Relaxed point defects in Lu2Mo3O12 (C2/c)

Each is one defect in a periodic cell, named by the atoms that it adds and removes. Nearby atoms may have rearranged, and its site needn't be the most stable one. Unless it was free, the lattice is the bulk crystal's, which may come from another functional.

Lu in place of one O atom (Lu13Mo18O71, charge +4, atomic moments summing to 0.9 μB), loosely relaxed in r2SCAN:
102
Lattice="0 -11.1734 0 -3.7275 0 10.5544 -11.1304 -5.5867 -0.0601" pbc="T T T"
O -8.275 -13.843 0.33
O -4.939 -5.983 0.428
O -1.108 -0.542 0.397
O -4.364 -8.715 0.529
Mo -10.297 -12.578 0.584
Mo -2.8 -12.408 0.606
Mo -6.573 -6.768 0.71
O -0.532 -3.193 0.689
O -4.443 -11.585 0.886
Lu -2.892 -7.002 0.876
Lu -10.181 -6.904 0.921
O -0.809 -6.137 0.858
Lu -6.38 -12.597 0.984
O -8.1 -5.862 0.976
O -1.259 -8.862 1.07
O -8.833 -8.79 1.07
O -5.047 -3.285 1.157
O -7.476 -10.951 1.997
O -2.706 -2.102 2.138
O -10.039 -13.146 2.214
O -6.395 -7.697 2.187
O -10.649 -5.148 2.285
O -3.243 -5.314 2.385
Mo -12.05 -15.325 2.558
Mo -8.535 -9.696 2.617
Mo -4.589 -4.212 2.653
O -2.291 -10.771 2.905
O -9.953 -10.594 3.039
O -2.831 -7.891 2.963
O -5.996 -5.166 3.015
O -6.509 -13.231 3.139
O -10.122 -7.697 3.064
O -11.606 -14.414 4.073
O -7.806 -8.957 4.105
O -4.154 -3.315 4.15
O -12.339 -11.59 4.234
Lu -10.143 -12.543 4.342
Lu -6.427 -7.01 4.323
Lu -2.729 -1.396 4.301
O -4.831 -11.604 4.433
Mo -2.709 -6.925 4.417
O -8.443 -6.049 4.411
Mo -10.086 -6.853 4.622
O -8.598 -14.345 4.707
Mo -6.425 -12.453 4.711
O -12.427 -8.808 4.678
O -4.879 -8.726 4.725
O -11.781 -6.151 4.748
O -4.269 -6.104 4.804
O -8.103 -11.687 4.859
O -2.943 -10.661 5.686
O -10.494 -10.744 5.814
O -9.834 -8.104 5.793
Mo -4.604 -9.931 5.935
O -2.343 -7.963 5.854
O -6.604 -5.203 5.9
Mo -8.31 -4.38 5.911
O -6.108 -2.504 5.908
Mo -12.087 -9.877 5.982
Lu -11.998 -15.44 6.097
O -9.948 -5.178 6.134
Lu -8.337 -9.818 6.209
O -6.222 -10.697 6.262
Lu -4.603 -4.207 6.277
O -10.585 -13.484 6.431
O -6.902 -7.941 6.433
O -3.166 -2.32 6.438
O -2.504 -5.194 6.5
O -4.319 -8.95 7.442
O -8.256 -3.517 7.439
O -11.905 -8.927 7.452
O -12.479 -5.934 7.564
O -8.835 -11.575 7.651
O -4.824 -6.16 7.662
Lu -13.886 -12.663 7.759
Mo -13.868 -6.952 7.847
Mo -10.234 -12.551 7.916
Mo -6.457 -6.961 7.855
O -4.156 -11.534 8.134
O -12.383 -14.456 8.18
O -7.82 -5.971 8.249
O -11.793 -11.671 8.251
O -8.525 -9.124 8.369
O -4.441 -3.747 8.524
O -6.142 -7.919 9.321
O -9.807 -13.488 9.377
O -13.497 -7.813 9.384
O -6.739 -10.732 9.649
Lu -4.691 -9.858 9.557
Lu -11.967 -9.581 9.56
O -10.562 -4.882 9.553
Lu -8.318 -4.155 9.596
O -14.422 -13.606 9.704
Mo -12.12 -15.262 9.776
Mo -8.381 -9.952 9.907
O -6.845 -2.411 9.936
O -13.653 -16.175 10.016
O -13.826 -10.921 9.964
O -10.597 -7.887 9.964
O -10.097 -10.707 10.076
Mo -4.541 -4.46 10.131
O -6.277 -5.008 10.165

Lu in place of one Mo atom (Lu13Mo17O72, charge -3), loosely relaxed in r2SCAN:
102
Lattice="0 -11.1734 0 -3.7275 0 10.5544 -11.1304 -5.5867 -0.0601" pbc="T T T"
O -4.872 -6.071 0.339
O -1.137 -0.556 0.386
O -4.288 -8.688 0.491
Mo -6.615 -6.631 0.526
Lu -10.042 -12.507 0.599
Mo -2.812 -12.402 0.628
O -0.586 -3.198 0.619
O -8.109 -14.072 0.663
O -8.247 -11.303 0.695
O -0.854 -6.049 0.682
O -4.373 -11.512 0.919
Lu -10.245 -7.001 0.894
Lu -2.781 -6.933 0.875
O -8.267 -5.843 0.924
Lu -6.431 -12.451 0.993
O -1.461 -8.895 1.006
O -5.01 -3.225 1.128
O -8.75 -8.816 1.164
O -6.445 -7.488 2.079
O -10.627 -5.092 2.147
O -2.694 -2.06 2.193
O -3.298 -5.176 2.319
O -10.637 -13.5 2.378
Mo -11.889 -15.119 2.531
Mo -8.32 -10.005 2.472
O -6.733 -10.856 2.62
Mo -4.639 -4.111 2.652
O -9.755 -10.949 2.841
O -6.066 -5.074 2.936
O -2.103 -10.654 2.997
O -6.469 -13.368 3.085
O -2.776 -7.694 3.087
O -10.415 -7.614 3.051
O -8.037 -8.976 3.942
Lu -6.492 -6.947 4.222
O -4.151 -3.267 4.171
O -11.642 -14.557 4.31
Lu -10.28 -12.686 4.308
O -8.566 -6.052 4.331
Lu -2.709 -1.307 4.306
O -12.302 -11.598 4.351
O -4.778 -11.624 4.399
Mo -6.458 -12.41 4.578
O -4.966 -8.71 4.601
Mo -10.182 -6.86 4.614
Mo -2.775 -6.857 4.642
O -8.724 -14.391 4.684
O -12.422 -8.734 4.65
O -8.176 -11.8 4.795
O -4.445 -6.097 4.766
O -11.832 -6.148 4.894
O -10.464 -10.697 5.68
O -2.997 -10.615 5.714
O -6.718 -5.049 5.677
Mo -4.69 -9.919 5.821
O -9.871 -8.101 5.793
O -6.148 -2.408 5.821
Mo -12.129 -9.941 5.862
O -2.497 -8.009 5.908
Mo -8.391 -4.355 5.939
O -6.345 -10.714 6.019
Lu -8.408 -9.816 6.096
Lu -12.08 -15.421 6.233
O -6.982 -7.91 6.238
O -9.983 -5.208 6.199
O -2.622 -5.166 6.205
Lu -4.67 -4.208 6.265
O -3.213 -2.343 6.447
O -10.632 -13.488 6.457
O -11.967 -9.138 7.417
O -4.668 -9.1 7.382
O -8.295 -3.431 7.447
O -12.549 -6.098 7.486
O -5.167 -6.12 7.486
O -8.824 -11.517 7.577
Mo -6.585 -7.07 7.811
Mo -10.185 -12.567 7.934
Mo -2.831 -1.431 7.957
O -4.28 -11.618 8.103
O -7.937 -5.981 8.076
O -8.35 -8.95 8.227
O -11.612 -11.635 8.295
O -11.975 -14.77 8.363
O -4.716 -3.675 8.4
O -6.111 -7.91 9.326
O -13.535 -7.973 9.373
O -9.724 -13.401 9.456
O -14.021 -10.752 9.606
O -6.701 -10.749 9.556
Lu -12.031 -9.755 9.627
Lu -4.574 -9.838 9.568
Lu -8.374 -4.186 9.595
Mo -8.251 -9.833 9.777
O -13.713 -5.386 9.835
O -13.984 -14.158 9.864
O -10.669 -7.863 9.897
O -10.498 -4.928 9.866
Mo -12.315 -15.331 10.012
O -9.889 -10.559 9.974
O -6.377 -5.041 10.021
Mo -4.58 -4.481 10.023
O -6.885 -2.402 9.963

Lu in place of one Mo atom (Lu13Mo17O72, charge -2, atomic moments summing to 0.9 μB), loosely relaxed in r2SCAN:
102
Lattice="0 -11.1734 0 -3.7275 0 10.5544 -11.1304 -5.5867 -0.0601" pbc="T T T"
O -4.867 -6.07 0.33
O -1.137 -0.552 0.406
Lu -10.023 -12.495 0.541
O -4.272 -8.699 0.499
Mo -6.595 -6.653 0.542
Mo -2.807 -12.416 0.631
O -0.577 -3.194 0.625
O -8.157 -14.081 0.672
O -8.241 -11.31 0.676
O -0.85 -6.057 0.731
O -4.365 -11.525 0.917
Lu -10.236 -7.002 0.908
Lu -2.787 -6.946 0.885
O -8.246 -5.855 0.926
Lu -6.419 -12.448 0.993
O -1.43 -8.886 0.997
O -5.018 -3.229 1.123
O -8.741 -8.815 1.163
O -6.424 -7.515 2.083
O -10.637 -5.07 2.179
O -2.693 -2.065 2.2
O -10.695 -13.444 2.345
O -3.309 -5.185 2.316
Mo -8.311 -9.997 2.478
Mo -11.938 -15.145 2.552
O -6.727 -10.841 2.602
Mo -4.647 -4.116 2.648
O -9.739 -10.959 2.832
O -6.07 -5.086 2.925
O -2.154 -10.648 2.984
O -6.479 -13.362 3.084
O -2.754 -7.709 3.083
O -10.415 -7.607 3.055
O -8.04 -8.97 3.946
Lu -6.497 -6.95 4.23
O -4.161 -3.275 4.172
O -11.612 -14.554 4.288
Lu -10.273 -12.634 4.335
O -12.304 -11.596 4.348
O -8.571 -6.048 4.332
Lu -2.725 -1.335 4.323
O -4.782 -11.63 4.397
Mo -6.461 -12.413 4.585
O -4.963 -8.71 4.59
Mo -10.188 -6.855 4.621
Mo -2.774 -6.86 4.636
O -8.741 -14.374 4.665
O -12.427 -8.74 4.654
O -8.177 -11.79 4.797
O -4.443 -6.103 4.765
O -11.846 -6.14 4.881
O -10.465 -10.701 5.687
O -2.997 -10.624 5.713
O -6.725 -5.042 5.666
Mo -4.69 -9.921 5.808
O -9.881 -8.098 5.797
O -6.156 -2.412 5.825
Mo -12.136 -9.941 5.869
O -2.483 -8.019 5.891
Mo -8.399 -4.346 5.916
O -6.344 -10.716 6.017
Lu -8.404 -9.81 6.1
Lu -12.085 -15.422 6.233
O -6.984 -7.907 6.241
O -9.992 -5.2 6.187
O -2.624 -5.171 6.209
Lu -4.676 -4.214 6.258
O -3.214 -2.348 6.445
O -10.642 -13.482 6.458
O -11.974 -9.128 7.419
O -4.67 -9.103 7.369
O -8.302 -3.438 7.433
O -12.547 -6.088 7.507
O -5.167 -6.114 7.487
O -8.822 -11.518 7.581
Mo -6.58 -7.071 7.815
Mo -10.189 -12.56 7.935
Mo -2.823 -1.443 7.954
O -4.261 -11.624 8.123
O -7.925 -5.98 8.093
O -8.342 -8.948 8.234
O -11.615 -11.625 8.295
O -12.019 -14.759 8.372
O -4.712 -3.657 8.408
O -6.102 -7.914 9.331
O -13.53 -7.965 9.384
O -9.739 -13.41 9.452
Lu -4.589 -9.841 9.542
O -14.023 -10.754 9.614
O -6.697 -10.761 9.551
Lu -12.012 -9.748 9.627
Lu -8.358 -4.182 9.585
O -14.014 -14.124 9.804
Mo -8.241 -9.837 9.776
O -10.497 -4.927 9.849
O -10.648 -7.87 9.902
O -13.717 -5.347 9.888
Mo -12.275 -15.363 10.024
O -9.878 -10.563 9.974
O -6.345 -5.061 10.037
Mo -4.569 -4.461 10.017
O -6.87 -2.423 9.964

Lu in place of one Mo atom (Lu13Mo17O72, charge -4, atomic moments summing to 0.9 μB), loosely relaxed in r2SCAN:
102
Lattice="0 -11.1734 0 -3.7275 0 10.5544 -11.1304 -5.5867 -0.0601" pbc="T T T"
O -4.842 -6.088 0.353
O -1.161 -0.561 0.415
O -4.289 -8.699 0.497
Mo -6.616 -6.613 0.488
O -8.112 -13.989 0.637
Lu -10.001 -12.537 0.565
Mo -2.828 -12.415 0.648
O -0.584 -3.204 0.634
O -8.243 -11.266 0.696
O -0.841 -6.066 0.676
O -4.388 -11.526 0.927
Lu -10.243 -6.992 0.885
Lu -2.786 -6.935 0.876
O -8.276 -5.858 0.898
Lu -6.468 -12.493 0.983
O -1.476 -8.91 1.015
O -4.993 -3.23 1.143
O -8.754 -8.801 1.163
O -6.44 -7.464 2.067
O -10.631 -5.096 2.174
O -2.709 -2.074 2.219
O -3.276 -5.169 2.339
O -10.652 -13.498 2.362
Mo -11.899 -15.121 2.537
Mo -8.318 -9.998 2.465
O -6.742 -10.872 2.625
Mo -4.616 -4.098 2.669
O -9.755 -10.934 2.839
O -2.116 -10.654 3.01
O -6.039 -5.063 2.956
O -6.442 -13.376 3.104
O -2.792 -7.69 3.089
O -10.41 -7.607 3.062
O -8.02 -8.97 3.942
Lu -6.496 -6.957 4.2
O -4.139 -3.266 4.206
O -11.657 -14.547 4.305
Lu -10.283 -12.678 4.285
O -8.555 -6.043 4.331
Lu -2.709 -1.305 4.32
O -12.308 -11.595 4.353
O -4.775 -11.622 4.414
Mo -6.455 -12.41 4.588
O -4.966 -8.724 4.598
Mo -2.781 -6.858 4.645
Mo -10.182 -6.845 4.62
O -8.711 -14.382 4.661
O -12.428 -8.729 4.652
O -8.176 -11.804 4.792
O -4.448 -6.109 4.782
O -11.837 -6.149 4.907
O -10.461 -10.678 5.642
O -2.998 -10.606 5.74
O -6.71 -5.037 5.674
Mo -4.694 -9.921 5.831
O -9.866 -8.086 5.797
O -6.151 -2.402 5.837
Mo -12.125 -9.941 5.855
O -2.509 -8.009 5.912
Mo -8.386 -4.352 5.915
O -6.355 -10.716 6.021
Lu -8.414 -9.82 6.092
O -6.992 -7.912 6.222
O -9.981 -5.205 6.173
O -2.621 -5.166 6.209
Lu -12.065 -15.39 6.262
Lu -4.666 -4.211 6.28
O -10.627 -13.473 6.398
O -3.201 -2.325 6.477
O -11.946 -9.148 7.412
O -4.705 -9.083 7.379
O -8.316 -3.451 7.437
O -12.535 -6.069 7.511
O -5.174 -6.14 7.48
O -8.868 -11.549 7.554
Mo -6.588 -7.095 7.807
Mo -10.208 -12.625 7.935
Mo -2.834 -1.385 7.976
O -4.311 -11.6 8.078
O -7.929 -6.002 8.081
O -8.336 -8.962 8.217
O -11.865 -14.693 8.33
O -11.608 -11.651 8.296
O -4.725 -3.71 8.408
O -6.119 -7.917 9.337
O -13.549 -7.978 9.356
O -9.671 -13.394 9.471
O -14.005 -10.757 9.615
O -6.714 -10.768 9.561
Lu -4.573 -9.842 9.574
Lu -12.026 -9.745 9.627
Lu -8.385 -4.204 9.608
O -14.021 -14.132 9.792
Mo -8.253 -9.839 9.779
O -13.777 -5.415 9.841
O -10.668 -7.869 9.87
O -10.447 -4.95 9.881
Mo -12.338 -15.329 9.969
O -9.888 -10.554 9.968
O -6.377 -5.042 10.043
Mo -4.574 -4.498 10.045
O -6.874 -2.411 9.973

Mo in place of one O atom (Lu12Mo19O71, charge +2, atomic moments summing to 1.9 μB), loosely relaxed in r2SCAN:
102
Lattice="0 -11.1734 0 -3.7275 0 10.5544 -11.1304 -5.5867 -0.0601" pbc="T T T"
O -1.119 -0.591 0.308
O -8.057 -14.223 0.531
Mo -2.792 -12.455 0.553
O -8.66 -11.591 0.624
O -4.289 -8.754 0.554
O -4.808 -6.027 0.572
Mo -10.249 -12.489 0.698
Mo -6.536 -6.792 0.666
O -0.575 -3.254 0.713
O -4.442 -11.671 0.823
Lu -2.788 -7.069 0.869
Lu -10.241 -6.932 0.916
O -8.169 -6.012 0.91
Lu -6.525 -12.538 0.97
O -1.329 -8.898 1
O -8.807 -8.897 1.22
O -0.718 -6.058 1.221
O -5.022 -3.291 1.191
O -2.62 -2.052 2.129
O -10.123 -13.389 2.207
O -6.408 -7.679 2.178
O -10.768 -5.145 2.214
O -3.015 -5.136 2.303
O -7.032 -10.774 2.434
Mo -0.98 -9.679 2.609
Mo -4.658 -4.296 2.617
Mo -8.475 -9.839 2.693
O -6.172 -5.138 2.83
O -2.343 -10.725 2.88
O -2.638 -7.797 2.949
Mo -1.049 -4.842 2.925
O -6.607 -13.188 3.128
O -10.077 -10.697 3.073
O -10.349 -7.622 3.071
O -4.284 -3.246 4.005
O -11.536 -14.558 4.126
O -8.023 -8.86 4.1
Lu -2.79 -1.318 4.248
O -12.455 -8.922 4.344
Lu -6.429 -6.929 4.294
Mo -2.596 -6.596 4.324
Lu -10.183 -12.722 4.388
O -4.83 -11.568 4.404
O -8.564 -6.118 4.464
O -4.368 -5.896 4.482
O -8.681 -14.371 4.686
Mo -6.501 -12.349 4.669
O -4.912 -8.603 4.66
Mo -10.226 -6.892 4.669
O -8.25 -11.662 4.809
O -11.895 -6.183 4.825
O -13.054 -13.141 5.53
O -2.961 -10.487 5.613
O -10.767 -10.857 5.744
O -6.696 -5.074 5.662
Mo -4.67 -9.875 5.801
O -10.079 -8.241 5.792
Mo -12.181 -9.765 5.949
Mo -8.404 -4.42 5.882
O -6.163 -2.385 5.854
O -6.357 -10.664 6.044
O -10.055 -5.232 6.142
Lu -4.683 -4.179 6.134
Lu -12.067 -15.364 6.178
Lu -8.417 -9.806 6.241
O -2.575 -5.066 6.167
O -3.1 -2.341 6.279
O -6.967 -7.92 6.364
O -10.572 -13.559 6.464
O -4.545 -9.096 7.379
O -8.264 -3.608 7.435
O -12.077 -8.968 7.54
O -12.568 -6.044 7.548
O -5.09 -5.999 7.481
O -8.912 -11.559 7.603
Mo -13.898 -7.114 7.841
Mo -6.464 -7.019 7.85
Mo -10.264 -12.605 7.962
O -4.135 -11.655 8.128
O -7.864 -6.055 8.239
O -12.132 -14.674 8.342
O -11.673 -11.646 8.337
O -4.602 -3.362 8.282
O -8.461 -9.112 8.378
O -6.029 -7.94 9.331
O -9.738 -13.501 9.438
Lu -4.616 -9.837 9.531
O -13.526 -7.911 9.454
O -14.21 -10.771 9.623
O -6.712 -10.781 9.628
Lu -12.069 -9.776 9.648
Lu -8.31 -4.251 9.6
O -10.398 -5.126 9.702
Mo -4.585 -4.237 9.824
O -14.27 -13.556 9.93
Mo -8.342 -9.965 9.919
Mo -12.03 -4.306 9.905
O -10.573 -7.992 10.014
O -6.133 -5.155 10.008
O -6.766 -2.571 9.956
O -13.698 -16.211 10.051
O -10.046 -10.649 10.155

Mo in place of one O atom (Lu12Mo19O71, charge +4), loosely relaxed in r2SCAN:
102
Lattice="0 -11.1734 0 -3.7275 0 10.5544 -11.1304 -5.5867 -0.0601" pbc="T T T"
O -4.871 -6.008 0.378
O -1.13 -0.559 0.424
O -8.293 -13.965 0.465
Mo -2.832 -12.4 0.558
O -4.355 -8.714 0.586
Mo -6.533 -6.73 0.643
O -0.499 -3.239 0.608
Mo -10.626 -12.805 0.705
O -4.49 -11.562 0.831
Lu -2.953 -6.97 0.947
Lu -10.206 -6.93 0.908
O -0.904 -6.075 0.934
O -8.105 -5.839 0.873
Lu -6.428 -12.564 0.986
O -5.129 -3.232 1.016
O -8.847 -8.782 1.086
O -0.953 -8.705 1.091
O -7.542 -10.956 1.992
O -6.397 -7.625 2.131
O -2.798 -2.085 2.106
O -9.911 -13.126 2.246
O -10.61 -5.167 2.309
O -3.269 -5.129 2.261
Mo -11.974 -15.319 2.601
Mo -8.59 -9.698 2.635
Mo -4.636 -4.092 2.579
O -2.275 -10.689 2.818
O -5.993 -5.125 2.912
O -2.68 -7.695 3.043
O -6.494 -13.222 3.12
O -10.165 -7.719 3.052
O -10.007 -10.546 3.16
O -11.545 -14.464 4.117
O -7.805 -8.929 4.063
O -4.191 -3.279 4.123
Lu -10.125 -12.54 4.346
Lu -6.424 -6.963 4.309
Lu -2.767 -1.396 4.28
O -4.828 -11.608 4.361
O -8.51 -6.068 4.385
O -12.175 -11.591 4.479
O -4.926 -8.717 4.593
Mo -10.136 -6.88 4.617
Mo -2.676 -6.848 4.608
O -8.649 -14.321 4.694
Mo -6.454 -12.429 4.708
O -12.372 -8.809 4.657
O -11.827 -6.15 4.693
O -8.154 -11.675 4.817
O -4.327 -6.096 4.785
O -2.954 -10.659 5.621
O -6.678 -5.103 5.723
Mo -4.636 -9.942 5.779
O -9.879 -8.146 5.78
O -2.423 -8.035 5.834
Mo -8.373 -4.386 5.874
O -6.133 -2.455 5.912
Mo -12.154 -9.891 5.969
Lu -12.083 -15.45 6.135
O -6.275 -10.765 6.087
O -10.015 -5.194 6.1
O -10.424 -10.777 6.233
Lu -8.276 -9.772 6.184
Lu -4.661 -4.235 6.224
O -2.586 -5.111 6.278
O -10.583 -13.443 6.42
O -6.915 -7.936 6.369
O -3.22 -2.32 6.355
O -4.606 -9.145 7.36
O -12.099 -8.894 7.439
O -8.311 -3.56 7.436
O -12.524 -5.991 7.548
O -5.051 -6.091 7.611
Mo -10.19 -12.266 7.671
O -8.554 -11.754 7.672
Mo -13.87 -7.068 7.824
Mo -6.454 -7.081 7.901
O -12.478 -14.618 8.191
O -4.155 -11.683 8.179
O -11.943 -11.491 8.237
O -7.82 -6.059 8.25
O -8.422 -9.131 8.358
O -4.183 -3.819 8.476
O -10.414 -13.183 9.248
Mo -12.626 -12.953 9.31
O -6.07 -7.948 9.447
O -13.456 -7.82 9.43
Lu -4.661 -9.907 9.461
O -10.43 -4.899 9.544
Lu -8.251 -4.223 9.533
O -14.387 -13.685 9.551
Lu -11.993 -9.523 9.579
O -6.713 -10.73 9.691
Mo -12.087 -15.472 9.849
Mo -8.355 -9.923 9.929
O -10.556 -7.88 9.927
O -6.873 -2.393 9.877
O -13.71 -16.246 10.048
O -10.084 -10.629 9.994
O -6.195 -4.955 10.043
Mo -4.454 -4.525 10.067
O -13.732 -11.122 10.177

Mo in place of one O atom (Lu12Mo19O71, charge +6, atomic moments summing to 1.9 μB), loosely relaxed in r2SCAN:
102
Lattice="0 -11.1734 0 -3.7275 0 10.5544 -11.1304 -5.5867 -0.0601" pbc="T T T"
O -1.1 -11.641 0.416
O -8.007 -14.182 0.559
O -8.623 -11.541 0.576
O -4.19 -8.572 0.594
O -0.447 -3.249 0.565
Mo -10.232 -12.383 0.728
Mo -6.426 -6.762 0.694
Mo -2.716 -1.292 0.702
Lu -10.15 -6.91 0.803
O -4.671 -5.899 0.795
Lu -6.452 -12.5 0.943
Lu -2.676 -6.911 0.946
O -8.1 -6.041 0.899
O -4.271 -11.803 1.206
O -8.707 -8.897 1.221
O -1.334 -8.839 1.216
O -0.65 -5.8 1.217
O -4.979 -3.219 1.177
O -10.098 -13.32 2.196
O -6.33 -7.642 2.199
O -2.254 -2.337 2.177
O -10.641 -5.272 2.318
O -2.787 -4.918 2.263
O -6.992 -10.777 2.418
Mo -0.931 -3.987 2.395
Mo -4.608 -4.332 2.486
Mo -12.026 -15.427 2.601
Mo -8.465 -9.884 2.671
O -10.712 -7.99 2.799
O -6.135 -5.114 2.822
O -2.295 -10.872 2.891
O -10.19 -10.594 2.954
O -6.647 -13.225 3.064
O -2.518 -7.277 3.341
O -4.29 -3.335 3.942
O -8.06 -8.82 4.045
O -11.666 -14.558 4.138
O -8.878 -6.295 4.125
Lu -2.865 -1.433 4.238
Lu -10.181 -12.737 4.329
O -4.872 -11.606 4.349
O -12.539 -9.015 4.278
Lu -6.722 -6.87 4.255
Mo -10.362 -7.165 4.407
Mo -6.572 -12.341 4.549
O -8.301 -11.525 4.626
O -8.713 -14.265 4.675
O -4.663 -8.522 4.729
O -4.715 -5.994 4.728
O -11.848 -6.253 4.777
Mo -3.261 -7.123 4.892
O -11.118 -11.053 5.537
O -10.17 -8.414 5.646
O -2.995 -10.73 5.675
O -6.981 -5.08 5.678
Mo -4.636 -9.998 5.835
O -6.268 -2.37 5.769
Mo -12.365 -9.905 5.882
O -2.698 -5.38 5.915
O -6.349 -10.645 5.971
Mo -8.498 -4.166 6.044
O -2.357 -8.03 6.064
Lu -4.865 -4.133 6.051
Lu -8.341 -9.701 6.217
O -3.046 -2.54 6.228
Lu -12.042 -15.462 6.263
O -6.916 -7.862 6.345
O -9.955 -5.132 6.266
O -10.627 -13.585 6.44
O -8.998 -11.463 7.422
O -4.532 -9.317 7.424
O -12.126 -9.163 7.46
O -12.511 -6.169 7.5
O -5.172 -5.904 7.498
O -8.237 -3.293 7.556
Mo -13.847 -7.226 7.795
Mo -10.207 -12.623 7.931
Mo -6.534 -6.953 7.882
O -4.615 -3.335 8.178
O -4.05 -0.6 8.185
O -8.384 -8.92 8.326
O -7.912 -5.966 8.277
O -12.007 -14.769 8.408
O -11.589 -11.677 8.379
O -5.993 -7.866 9.345
O -13.426 -7.989 9.408
O -9.657 -13.404 9.469
O -14.181 -10.801 9.454
Lu -11.938 -9.78 9.637
Lu -4.585 -9.799 9.644
Mo -4.535 -4.282 9.645
Lu -8.273 -4.136 9.611
O -6.783 -10.721 9.724
O -10.264 -5.101 9.844
Mo -8.27 -9.728 9.889
O -14.357 -13.481 10.022
O -10.419 -7.976 10.034
O -6.092 -5.121 9.953
Mo -11.949 -4.321 10.003
O -6.698 -2.47 10.017
O -13.659 -16.174 10.099
O -9.841 -10.601 10.193

Mo in place of one O atom (Lu12Mo19O71, charge +8), loosely relaxed in r2SCAN:
102
Lattice="0 -11.1734 0 -3.7275 0 10.5544 -11.1304 -5.5867 -0.0601" pbc="T T T"
O -1 -0.515 0.39
O -7.996 -14.185 0.551
O -4.214 -8.54 0.577
Mo -10.124 -12.668 0.713
Mo -2.672 -12.37 0.682
Mo -6.382 -6.785 0.731
O -8.63 -11.557 0.769
O -0.417 -3.331 0.788
Lu -6.412 -12.494 0.873
Lu -2.557 -6.993 0.884
Lu -10.096 -6.925 0.891
O -8.044 -6.075 0.95
O -4.292 -11.659 1.035
O -0.485 -6.141 0.968
O -1.295 -8.876 1.147
O -4.52 -5.881 1.162
O -4.921 -3.213 1.199
O -8.769 -8.99 1.32
O -2.249 -2.17 2.201
O -10.119 -13.512 2.26
O -6.306 -7.589 2.273
O -10.636 -5.24 2.345
O -6.786 -10.597 2.391
O -2.343 -4.794 2.381
Mo -12.018 -9.431 2.489
Mo -4.781 -4.393 2.498
Mo -12.021 -15.397 2.592
Mo -8.354 -9.997 2.733
O -2.321 -10.808 2.839
O -6.387 -4.859 2.827
O -10.592 -10.426 2.949
O -10.713 -7.802 2.925
O -6.647 -13.178 2.987
O -2.484 -7.264 3.295
O -4.239 -3.385 3.906
O -8.08 -8.84 4.036
O -8.814 -6.178 4.132
O -11.735 -14.558 4.167
O -8.442 -11.504 4.247
Lu -2.872 -1.383 4.239
Lu -10.31 -12.792 4.346
O -4.914 -11.612 4.318
O -12.513 -8.872 4.315
Lu -6.739 -6.883 4.319
Mo -6.621 -12.325 4.484
Mo -10.353 -6.948 4.515
O -4.725 -5.909 4.462
O -8.749 -14.242 4.695
O -4.745 -8.455 4.703
Mo -3.307 -7.103 4.794
O -11.943 -6.147 4.807
O -11.219 -10.98 5.512
O -3.103 -10.684 5.664
O -10.138 -8.24 5.688
O -6.968 -5.071 5.697
O -6.31 -2.345 5.697
O -6.512 -10.621 5.788
Mo -4.754 -9.986 5.753
Mo -12.467 -9.86 5.912
O -2.78 -5.354 5.856
O -2.447 -7.983 6.014
Mo -8.537 -4.229 5.984
Lu -4.881 -4.127 6.002
O -10.016 -5.221 6.169
O -3.063 -2.567 6.247
Lu -12.122 -15.476 6.263
Lu -8.442 -9.631 6.281
O -10.738 -13.606 6.425
O -7.004 -7.87 6.377
O -9.078 -11.523 7.265
O -4.71 -9.372 7.359
O -5.132 -5.976 7.373
O -12.154 -9.219 7.508
O -12.569 -6.228 7.518
O -8.319 -3.355 7.494
Mo -13.909 -7.257 7.834
Mo -10.233 -12.673 7.907
Mo -6.485 -6.965 7.884
O -4.661 -3.362 8.183
O -4.091 -0.602 8.187
O -11.834 -14.899 8.431
O -11.592 -11.748 8.444
O -8.371 -9.077 8.419
O -7.827 -5.966 8.377
O -14.134 -10.78 9.349
O -5.917 -7.872 9.33
O -9.578 -13.411 9.442
O -13.562 -8.074 9.464
Lu -4.499 -9.843 9.595
Lu -8.173 -4.061 9.591
Lu -11.967 -9.827 9.711
Mo -4.429 -4.247 9.674
O -6.653 -10.717 9.765
O -14.15 -13.697 9.899
Mo -8.231 -9.835 9.996
O -10.099 -5.118 10.025
O -5.972 -5.095 9.975
Mo -11.86 -4.387 10.047
O -10.469 -7.997 10.112
O -13.54 -5.1 10.081
O -6.601 -2.454 10.063
O -9.887 -10.609 10.182
